Relaxed crystal structures

Th2N2Te (I4/mmm), relaxed in PBE:
{"group": "I4/mmm", "cell": {"a": 4.106, "c": 13.166}, "sites": [["Th", "4e", 0, 0, 0.3366], ["N", "4d", 0, 0.5, 0.25], ["Te", "2a", 0, 0, 0]]}

ThAsTe (P21/c), relaxed in PBE:
{"group": "P2_1/c", "cell": {"a": 8.843, "b": 4.346, "c": 8.675, "beta": 90.33}, "sites": [["Th", "4e", 0.2414, 0.2702, 0.3719], ["Te", "4e", 0.6276, 0.2543, 0.3761], ["As", "4e", 0.0004, 0.7965, 0.3819]]}

Pa2C2Te (I4/mmm), relaxed in PBE:
{"group": "I4/mmm", "cell": {"a": 4.017, "c": 12.712}, "sites": [["Pa", "4e", 0, 0, 0.3377], ["C", "4d", 0, 0.5, 0.25], ["Te", "2a", 0, 0, 0]]}

LaPaN2Te (I4mm), relaxed in PBE:
{"group": "I4mm", "cell": {"a": 4.03, "c": 13.06}, "sites": [["Pa", "2a", 0, 0, 0.3336], ["La", "2a", 0, 0, 0.6573], ["N", "4b", 0, 0.5, 0.2627], ["Te", "2a", 0, 0, -0.0068]]}

PaNTe (P4/nmm), relaxed in PBE:
{"group": "P4/nmm", "origin": 2, "cell": {"a": 3.913, "c": 8.961}, "sites": [["Pa", "2c", 0.25, 0.25, 0.1328], ["N", "2a", 0.75, 0.25, 0], ["Te", "2c", 0.25, 0.25, 0.6742]]}

UNTe (P4/nmm), relaxed in PBE:
{"group": "P4/nmm", "origin": 2, "cell": {"a": 3.857, "c": 8.534}, "sites": [["U", "2c", 0.25, 0.25, 0.1363], ["N", "2a", 0.75, 0.25, 0], ["Te", "2c", 0.25, 0.25, 0.662]]}
